Relaxed structures: Au5HBr4

In Au5HBr4, every Br atom was replaced by Cl or I. Each began in the structure of Au5HBr4, and the atoms and the lattice relaxed within its symmetry.

Au5HBr4 (I4/mmm), unstable to distortion according to a learned potential, relaxed in PBE+D3(BJ) (VASP) (doubtful):
{"group": "I4/mmm", "cell": {"a": 11.422, "c": 4.089}, "sites": [["Au", "2a", 0, 0, 0], ["Au", "8j", 0, 0.1781, 0.5], ["Br", "8i", 0, 0.3129, 0], ["H", "2b", 0, 0, 0.5]]}

Au5HI4 (I4/mmm), held on the lattice of Au5HBr4, relaxed in PBE+D3(BJ) (VASP):
{"group": "I4/mmm", "cell": {"a": 11.424, "c": 4.088}, "sites": [["Au", "2a", 0, 0, 0], ["Au", "8j", 0, 0.1752, 0.5], ["H", "2b", 0, 0, 0.5], ["I", "8i", 0, 0.3203, 0]]}
